Relaxed structures: amorphous Al48Zr35La17 oxide

A learned potential made each cell by melting and quenching, and DFT then relaxed it at 0 K.

A cell of the glass, with its volume free (Al18La6O62Zr13), relaxed in r2SCAN+rVV10:
99
Lattice="10.6148 0 0 0 10.6148 0 0 0 10.6148" pbc="T T T"
O 0.331 2.059 0.058
Zr 8.502 2.315 0.135
O 7.076 3.966 0.209
Zr 8.555 5.398 0.165
Al 2.702 8.064 0.237
O 10.054 8.693 0.529
O 0.141 5.944 0.622
O 4.12 0.446 0.95
O 2.761 2.769 0.974
Zr 1.949 0.909 1.063
Zr 0.894 3.933 1.095
O 2.995 6.61 1.175
O 2.052 9.324 1.24
Al 9.253 10.202 1.239
La 5.113 2.652 1.277
O 9.396 3.855 1.604
Al 10.168 7.316 1.623
O 5.854 9.145 1.574
O 8.634 1.291 1.867
O 8.635 6.539 2.092
O 5.701 6.427 2.186
O 0.842 2.206 2.422
O 0.049 10.49 2.379
O 8.488 9.222 2.504
O 1.637 4.669 2.843
Zr 6.952 7.948 2.94
Zr 4.55 10.07 2.896
O 0.592 7.615 3
Al 1.66 9.458 3.015
O 2.61 0.472 3.095
Al 9.897 1.611 3.051
O 6.226 3.874 3.225
Zr 2.549 6.505 3.231
O 5.489 1.187 3.334
O 3.201 8.538 3.403
Al 5.601 5.446 3.634
La 8.692 4.69 3.794
Al 9.61 9.679 3.843
Zr 1.808 2.633 4.221
O 5.895 9.102 4.237
O 10.097 2.944 4.292
O 4.006 5.584 4.339
O 9.126 0.637 4.373
O 6.857 6.339 4.535
O 0.722 9.497 4.543
Zr 5.843 2.492 4.838
O 3.782 2.88 4.76
O 9.074 8.359 4.892
Al 0.204 7.589 4.973
O 10.066 5.918 5.221
O 1.864 6.95 5.158
O 1.01 1.3 5.417
O 1.843 4.2 5.548
O 7.754 2.966 5.557
Al 3.64 4.428 5.762
Zr 9.355 1.83 6.019
O 5.512 4.339 5.992
Al 0.994 10.301 6.207
Al 0.456 4.962 6.306
O 5.688 1.418 6.518
Zr 6.332 6.21 6.648
O 0.276 8.591 6.648
Al 9.099 8.739 6.686
La 5.871 9.783 6.703
O 8.289 10.385 6.755
O 4.949 7.545 6.905
O 10.294 3.496 6.972
O 2.566 10.049 6.973
O 7.766 7.656 7.236
La 2.593 7.51 7.25
O 3.471 4.918 7.493
O 10.567 0.731 7.558
O 0.875 5.965 7.65
La 6.25 3.03 8.258
Al 2.771 0.467 8.389
O 2.356 2.236 8.386
O 6.58 5.325 8.369
O 8.459 1.887 8.461
Al 8.581 0.048 8.566
O 9.483 9.034 8.602
O 4.477 0.233 8.72
Zr 0.228 2.511 8.669
Al 3.002 3.871 8.836
Al 8.132 7.837 9.042
O 7.055 9.544 9.01
O 9.37 6.515 9.239
Al 0.492 6.05 9.364
O 1.431 7.702 9.571
O 1.584 10.48 9.621
O 9.538 3.896 9.684
O 1.523 4.458 9.655
Al 0.327 9.162 9.664
O 4.496 3.821 9.762
O 4.201 8.319 9.954
O 9.095 0.276 10.262
Zr 5.49 10.094 10.285
La 5.18 6.143 10.441
O 7.241 7.095 10.394
O 6.512 1.38 10.46

A cell of the glass, with its volume free (Al18La6O62Zr13), relaxed in r2SCAN+rVV10:
99
Lattice="10.6906 0 0 0 10.6906 0 0 0 10.6906" pbc="T T T"
Zr 7.195 9.729 0.003
Al 4.88 1.526 0.186
O 4.498 6.099 0.199
O 1.397 3.647 0.319
Al 1.858 1.768 0.386
O 5.562 8.413 0.463
O 3.361 0.648 0.635
O 4.622 3.244 0.567
La 2.094 6.254 0.592
Al 2.249 9.888 0.612
O 10.467 6.91 0.82
O 6.228 0.719 0.935
O 9.646 3.181 1.137
Zr 9.029 5.334 1.668
Al 4.98 7.279 1.715
O 8.057 9.865 1.895
Al 0.71 3.629 1.952
La 7.94 1.763 2.119
O 1.373 1.972 2.143
O 3.304 7.609 2.132
O 1.591 9.608 2.22
O 8.207 7.046 2.301
O 2.096 4.751 2.585
La 10.013 8.66 2.668
O 5.499 5.922 2.799
La 4.206 3.942 2.885
O 10.46 4.784 2.949
O 7.802 4.457 3.099
O 5.715 8.477 3.169
Al 7.05 9.579 3.299
Al 2.409 8.396 3.455
O 6.105 2.649 3.591
O 0.973 7.339 3.691
O 10.084 0.319 3.792
Zr 1.411 0.804 3.842
Zr 7.16 6.44 3.936
O 7.011 0.434 4.09
O 3.439 1.902 4.221
O 8.228 8.925 4.411
Zr 1.083 5.518 4.548
O 2.174 9.864 4.599
Al 7.318 3.468 4.708
O 3.357 7.686 4.838
Al 4.922 8.365 4.788
O 9.068 6.668 5.035
Zr 5.301 1.377 5.112
O 8.644 2.315 5.086
O 2.965 4.51 5.155
O 1.01 2.132 5.347
Zr 8.783 0.238 5.434
O 7.261 5.053 5.511
O 5.991 7.187 5.471
O 5.143 9.933 5.531
O 10.262 4.54 5.677
Al 2.55 2.913 5.822
O 6 3.088 6.039
Al 8.864 8.124 5.99
O 10.135 9.328 6.101
Al 8.824 5.378 6.364
O 1.225 6.406 6.386
O 3.75 1.909 6.674
La 5.028 5.444 6.693
La 1.822 8.668 6.658
Zr 10.246 2.869 6.836
O 6.604 0.826 6.883
O 7.54 8.964 6.896
O 9.508 0.971 7.24
Al 5.958 9.896 7.181
O 1.623 3.744 7.309
O 8.515 3.861 7.475
O 8.748 6.799 7.547
O 1.52 0.126 7.749
Al 1.988 5.651 7.804
O 3.254 6.935 7.932
O 4.109 9.616 7.865
Zr 6.749 2.57 8.14
Zr 3.344 0.822 8.232
O 5.903 6.872 8.316
Al 7.36 7.834 8.309
O 5.604 4.145 8.638
O 0.061 8.602 8.838
O 6.244 9.342 8.888
Zr 10.453 10.576 8.868
O 10.532 2.821 8.994
O 0.699 5.576 9.05
O 5.181 1.394 9.146
Al 1.498 3.639 9.191
O 2.995 4.733 9.183
Zr 4.51 8.046 9.31
O 2.453 2.134 9.437
Zr 9.863 6.893 9.518
O 7.718 2.543 9.875
O 8.152 7.947 9.9
Al 9.215 3.394 10.041
Al 4.558 4.529 10.001
O 8.787 10.671 9.977
O 8.88 5.124 10.297
O 2.742 8.561 10.292
O 0.94 0.252 10.592

A cell of the glass, with its volume free (Al17La7O62Zr13), relaxed in r2SCAN+rVV10:
99
Lattice="10.8093 0 0 0 10.8093 0 0 0 10.8093" pbc="T T T"
O 2.995 4.97 0.107
Al 4.92 2.042 0.16
O 8.742 2.628 0.219
Al 2.111 6.508 0.161
O 0.286 9.679 0.253
La 10.027 4.513 0.399
La 6.727 10.151 0.398
O 1.176 2.678 0.603
O 5.966 7.705 0.619
O 5.892 3.423 0.719
La 2.64 9.965 0.733
Al 7.364 6.572 0.918
O 3.389 7.585 0.89
Zr 10.066 8.291 1.087
O 4.634 0.704 1.217
La 10.264 0.951 1.167
O 1.28 5.614 1.672
Zr 2.316 3.795 1.829
O 8.887 9.727 1.843
O 8.887 6.41 1.954
O 6.027 5.905 2.246
Al 5.61 4.189 2.291
O 1.295 0.155 2.466
O 4.086 3.316 2.531
Zr 4.785 7.728 2.535
O 0.887 8.124 2.555
O 6.061 9.301 2.583
O 7.463 0.885 2.748
O 9.709 2.999 2.73
O 3.443 9.365 3.044
Al 1.401 6.52 3.184
Al 8.142 2.389 3.321
O 6.708 3.403 3.396
Al 1.686 9.52 3.357
La 4.87 0.588 3.55
O 3.144 6.536 3.542
O 1.54 3.81 3.688
Al 9.075 6.349 3.711
Zr 7.851 9.782 3.673
O 10.798 6.07 4.132
O 8.586 7.93 4.244
Zr 10.47 3.803 4.615
O 8.602 4.958 4.639
O 5.254 7.661 4.825
O 9.238 10.561 4.795
O 3.095 1.12 4.924
O 4.837 4.753 4.918
O 1.206 9.395 4.985
O 8.547 2.479 5.082
Al 4.098 6.36 5.06
O 6.334 10.188 5.058
O 0.253 1.846 5.346
Zr 6.755 4.129 5.386
La 3.021 3.367 5.709
Al 9.481 1.114 5.886
Zr 1.525 0.331 5.987
La 10.095 8.481 6.055
O 0.714 4.248 6.269
O 2.981 6.391 6.35
O 5.855 2.599 6.382
Zr 6.027 8.811 6.482
O 6.797 5.692 6.611
O 10.538 10.73 6.934
O 7.937 8.802 7.004
O 8.59 1.199 7.45
O 2.145 9.429 7.385
O 2.463 1.429 7.488
Al 2.584 7.622 7.536
O 5.479 10.747 7.515
O 0.83 6.778 7.653
O 4.326 8.348 7.688
Al 1.123 4.991 7.762
Zr 6.722 1.574 7.883
O 2.699 4.193 8.08
Zr 3.628 10.451 8.317
Zr 7.163 5.649 8.518
O 8.998 6.584 8.468
Al 9.7 10.807 8.537
O 7.208 3.559 8.629
O 10.057 8.894 8.591
O 6.579 7.713 8.792
Al 10.557 7.259 8.943
Al 8.241 8.469 8.858
O 0.374 4.17 9.154
O 5.136 5.533 9.21
Zr 1.579 2.273 9.275
O 2.727 7.152 9.312
O 10.726 1.162 9.42
Al 3.793 4.44 9.444
O 8.152 10.27 9.365
Zr 4.73 7.571 9.747
O 2.541 0.497 9.797
O 6.288 1.537 9.932
O 3.751 2.735 9.898
O 4.553 9.609 9.986
Al 7.265 3.281 10.408
O 0.352 6.876 10.541
O 7.676 5.152 10.648
O 8.426 7.878 10.697

A cell of the glass, with its volume free (Al18La6O62Zr13), relaxed in r2SCAN+rVV10:
99
Lattice="10.7165 0 0 0 10.7165 0 0 0 10.7165" pbc="T T T"
Zr 1.22 3.949 0.113
O 5.254 6.405 0.099
Al 8.995 10.489 0.232
O 5.964 1.336 0.574
La 10.398 7.048 0.649
O 3.621 0.266 0.743
O 7.566 5.065 0.808
O 10.524 0.332 1.222
O 8.373 2.389 1.34
O 3.918 2.953 1.373
Zr 4.33 4.941 1.45
O 5.704 8.804 1.371
Zr 6.926 7.031 1.63
O 0.362 3.061 1.753
O 1.044 5.435 1.841
O 8.094 10.564 1.805
Al 4.133 1.333 2.042
Al 9.931 1.787 2.008
Al 6.951 1.177 2.121
Al 7.767 3.911 2.132
O 3.724 7.163 2.195
O 8.711 7.288 2.509
O 0.817 8.268 2.551
O 6.011 5.326 2.67
Al 4.763 8.481 2.842
O 5.429 0.505 2.963
Al 0.136 4.372 3.042
O 6.699 2.763 3.087
O 9.075 4.633 3.084
O 3.15 4.777 3.217
Zr 1.939 6.812 3.208
La 9.902 9.773 3.54
O 6.13 7.627 3.593
O 3.276 1.546 3.656
O 9.825 1.479 3.73
Al 9.18 6.32 3.977
O 0.222 5.867 4.186
O 4.113 9.334 4.231
O 0.83 3.264 4.305
Al 5.86 5.964 4.367
Al 4.363 0.375 4.524
Zr 2.781 3.362 4.529
Al 6.179 2.88 4.759
O 7.606 5.904 4.938
O 7.918 10.569 4.945
O 9.476 7.813 5.032
O 5.149 4.293 5.06
O 2.49 7.237 5.092
Al 0.211 1.7 5.157
O 0.779 10.691 5.166
O 5.403 1.487 5.506
O 7.656 3.022 5.698
La 7.294 8.504 5.741
O 5.095 6.757 5.799
Al 8.082 1.253 5.987
O 2.508 4.512 6.211
Zr 3.758 8.478 6.243
O 3.61 0.053 6.253
O 1.75 2.018 6.318
La 0.516 7.141 6.452
Al 1.836 0.046 6.615
O 9.735 1.526 6.577
Zr 7.899 4.855 6.7
O 9.82 5.123 6.835
O 5.555 9.415 6.932
Zr 4.319 5.164 6.961
O 2.006 8.94 7.022
Al 5.363 0.479 7.141
O 7.093 1.014 7.427
Al 1.998 3.312 7.504
O 9.224 9.552 7.468
O 6.078 4.698 7.774
O 7.545 6.849 7.81
O 3.519 6.737 7.939
Al 9.985 0.386 7.953
O 0.994 0.267 8.182
O 3.649 3.427 8.17
O 0.882 4.077 8.585
Al 10.075 5.027 8.679
O 10.15 6.874 8.741
O 8.372 4.294 8.77
O 4.946 0.936 8.859
Zr 8.607 8.294 8.888
O 9.401 0.949 9.545
La 7.427 2.107 9.456
O 4.167 8.985 9.559
Zr 6.82 5.501 9.651
Zr 3.435 7.184 9.928
O 7.413 9.97 9.915
Zr 4.106 2.454 9.952
O 2.111 2.219 10.133
O 5.587 3.877 10.244
O 9.901 9.102 10.332
La 1.534 10.362 10.4
O 10.257 4.901 10.461
O 7.762 7.262 10.482
O 1.761 7.939 10.492
Zr 5.465 10.105 10.535
O 2.928 5.142 10.658

A cell of the glass, with its volume free (Al18La6O62Zr13), relaxed in r2SCAN+rVV10:
99
Lattice="10.7108 0 0 0 10.7108 0 0 0 10.7108" pbc="T T T"
O 10.51 5.458 0.017
O 4.246 9.902 0.143
Al 4.474 5.433 0.161
O 2.572 1.319 0.524
O 6.59 9.217 0.668
Zr 8.693 9.788 0.785
Al 2.47 10.13 0.806
O 5.849 1.326 0.92
Zr 0.486 1.617 0.974
O 5.574 6.848 0.967
O 5.636 4.224 1.066
O 8.209 6.155 1.072
Zr 7.519 2.529 1.24
O 2.806 8.289 1.173
O 3.162 5.311 1.346
O 9.806 3.074 1.361
O 0.882 10.329 1.684
Al 6.651 5.557 1.783
Zr 9.784 5.037 1.905
O 8.318 0.84 1.972
Zr 4.79 8.97 2.043
La 4.154 2.185 2.263
Zr 2.509 6.78 2.428
O 7.822 4.152 2.547
O 0.53 6.395 2.604
O 9.01 9.013 2.641
O 3.374 10.452 2.565
O 1.366 1.675 2.962
Al 1.681 10.449 3.332
O 6.465 6.017 3.475
O 4.122 7.643 3.508
O 6.073 9.358 3.499
O 0.05 4.048 3.673
O 1.267 8.689 3.826
O 5.715 1.707 3.853
O 9.27 6.147 3.888
La 7.755 0.126 4.15
Zr 9.936 8.291 4.226
Al 0.791 2.621 4.293
Al 0.462 5.64 4.292
O 2.308 5.623 4.304
Zr 7.892 4.882 4.607
Zr 6.123 7.612 4.677
O 1.938 0.159 5.058
O 7.869 2.75 5.117
O 2.287 3.023 5.24
O 4.879 4.088 5.226
O 7.916 8.512 5.199
O 9.877 10.075 5.161
Al 3.21 4.577 5.382
O 10.487 1.808 5.487
O 0.334 6.687 5.72
Zr 5.85 2.409 5.778
La 2.609 8.117 5.804
O 7.154 6.106 5.954
Al 2.55 1.42 6.064
O 9.562 4.518 6.057
Al 9.261 2.787 6.229
O 5.037 7.739 6.29
Al 0.27 0.123 6.433
O 6.438 0.293 6.506
O 4.159 1.576 6.669
O 3.262 5.582 6.828
O 0.905 9.203 6.946
Al 10.329 5.737 7.126
O 1.475 1.241 7.417
O 6.546 3.475 7.407
O 3.569 9.777 7.381
La 7.759 9.153 7.503
Al 4.995 0.129 7.561
La 5.639 5.689 7.624
O 8.867 2.236 7.811
O 9.766 10.467 7.977
O 0.989 4.935 8.107
O 9.801 7.165 8.072
Al 2.532 5.713 8.41
O 9.306 4.651 8.599
O 2.048 7.418 8.569
Al 7.796 3.574 8.676
Zr 0.292 8.825 8.793
O 5.597 9.377 8.869
O 7.211 7.475 9.018
Al 8.968 1.035 9.129
O 4.964 1.093 9.055
La 2.908 2.205 9.071
Zr 3.511 8.818 9.128
O 3.592 4.665 9.416
Al 0.088 4.259 9.485
O 7.05 5.021 9.486
O 4.536 7.026 9.536
O 7.627 10.691 9.657
Zr 8.694 6.326 9.779
O 1.812 9.772 9.821
O 0.791 2.789 9.982
O 8.075 2.507 10.068
Al 6.004 7.936 10.19
Al 5.856 0.076 10.251
O 9.532 8.394 10.291
O 9.972 0.49 10.521

A cell of the glass, with its volume free (Al18La6O62Zr13), relaxed in r2SCAN+rVV10:
99
Lattice="10.8913 0 0 0 10.8913 0 0 0 10.8913" pbc="T T T"
Al 1.502 7.559 0.276
Al 8.13 10.308 0.34
O 3.8 10.699 0.287
O 2.305 5.941 0.357
O 7.014 7.77 0.481
Al 5.184 0.822 0.644
O 6.435 10.507 0.59
O 1.015 0.39 0.69
O 10.714 7.501 0.71
La 6.879 3.59 0.808
O 8.219 5.588 1.045
La 10.689 4.655 1.347
Zr 10.083 1.326 1.428
O 5.317 5.305 1.512
Al 3.248 2.783 1.654
O 2.205 8.307 1.725
O 4.978 2.209 1.782
O 8.862 2.977 1.894
Zr 2.559 10.413 1.904
O 8.901 10.397 1.935
Zr 3.591 6.203 2.054
Zr 6.824 6.681 2.149
O 4.925 7.774 2.233
O 0.585 2.634 2.268
O 3 4.218 2.627
O 2.775 1.443 2.71
O 8.55 7.674 2.845
O 4.348 10.353 2.99
La 10.814 8.395 3.057
O 0.063 6.024 3.254
O 7.295 4.63 3.434
O 1.097 10.503 3.352
Al 8.21 0.031 3.543
O 7.102 1.426 3.522
O 9.727 1.125 3.561
Zr 1.002 1.609 3.984
Zr 8.51 2.896 4.052
O 3.311 6.204 4.07
La 4.791 1.593 4.173
Zr 5.015 8.941 4.196
O 6.351 7.143 4.316
O 7.3 9.599 4.294
Al 3.016 4.401 4.457
Al 7.96 7.992 4.451
O 10.343 3.613 4.599
O 2.548 2.689 4.898
O 4.728 4.075 5.015
Zr 6.361 5.161 5.159
Zr 10.682 5.499 5.176
O 3.488 8.426 5.229
O 9.923 9.731 5.326
O 8.821 6.823 5.414
O 0.722 7.504 5.387
O 5.203 10.593 5.539
O 1.777 5.117 5.612
Al 2.481 6.97 5.552
O 8.673 1.479 5.771
O 0.555 1.245 5.944
O 7.641 3.758 5.865
Al 9.965 0.386 6.222
Al 10.786 8.665 6.463
O 6.687 6.108 6.956
Al 8.11 2.521 7.051
La 1.997 2.641 7.247
O 9.821 5.442 7.205
Al 8.51 6.673 7.225
O 2.72 6.998 7.355
O 1.118 9.386 7.399
O 9.356 8.271 7.508
Zr 5.354 10.804 7.459
O 6.597 1.802 7.563
O 4.021 1.477 7.699
O 9.457 0.185 7.961
Al 2.515 8.683 8.059
O 3.833 4.254 8.186
O 9.397 2.942 8.255
O 4.062 9.503 8.268
Al 8.597 9.584 8.449
O 6.846 9.771 8.36
O 1.197 4.534 8.584
Al 10.314 4.521 8.623
Zr 5.236 2.862 8.652
Al 6.296 5.93 8.699
O 0.893 1.349 8.864
O 7.844 6.769 8.937
Zr 2.828 5.774 9.002
Al 9.993 1.489 9.209
O 6.535 4.307 9.309
O 4.812 6.572 9.379
O 2.273 7.967 9.678
O 9.971 5.42 10.052
O 8.882 9.159 10.137
O 5.694 1.908 10.272
La 5.096 8.735 10.384
Al 1.403 1.757 10.485
O 8.909 0.89 10.567
O 10.698 2.61 10.675
Zr 8.88 7.075 10.658
O 2.772 2.728 10.888
